Relaxed structures: SnSe2 on GaSe

In the stack, the two sheets are strained by up to about 3% to share a cell.

The stack (Ga14Se28Sn7), relaxed in r2SCAN+rVV10:
49
Lattice="10.0152 0 0 -5.0076 8.6734 0 0 0 25.5194" pbc="T T F"
Se 4.293 0.825 7.012
Se 0.717 2.065 7.015
Se 7.154 3.305 7.012
Se 3.576 4.543 7.013
Se 0 5.782 7.011
Se -3.578 7.02 7.015
Se 2.861 8.262 7.014
Ga 0 0 8.163
Ga 6.438 1.244 8.163
Ga 2.866 2.476 8.162
Ga -0.714 3.718 8.161
Ga 5.719 4.954 8.163
Ga 2.144 6.197 8.161
Ga -1.431 7.433 8.161
Ga 6.438 1.243 10.599
Ga 2.866 2.476 10.598
Ga -0.716 3.715 10.595
Ga 5.721 4.955 10.599
Ga 2.147 6.198 10.595
Ga -1.434 7.436 10.597
Ga -5.007 8.672 10.6
Se 0.722 2.065 11.747
Se 3.578 4.548 11.748
Se -0.003 5.78 11.734
Se 4.292 0.826 11.754
Se 7.155 3.301 11.752
Se -3.578 7.018 11.754
Se 2.858 8.264 11.751
Se 6.036 0.996 15.343
Se -0.414 2.237 15.348
Se 3.168 3.467 15.349
Se 6.747 4.718 15.345
Se 3.891 7.186 15.344
Se -2.551 8.433 15.343
Se 0.315 5.955 15.359
Sn 0.311 0.17 16.94
Sn 3.886 1.408 16.939
Sn 7.464 2.647 16.938
Sn 1.026 3.887 16.944
Sn 4.602 5.127 16.939
Sn -1.839 6.365 16.942
Sn 1.742 7.606 16.942
Se 8.18 0.58 18.531
Se 1.738 1.821 18.532
Se 5.319 3.062 18.53
Se -1.121 4.3 18.531
Se 2.459 5.539 18.533
Se 6.033 6.78 18.532
Se -0.407 8.019 18.532
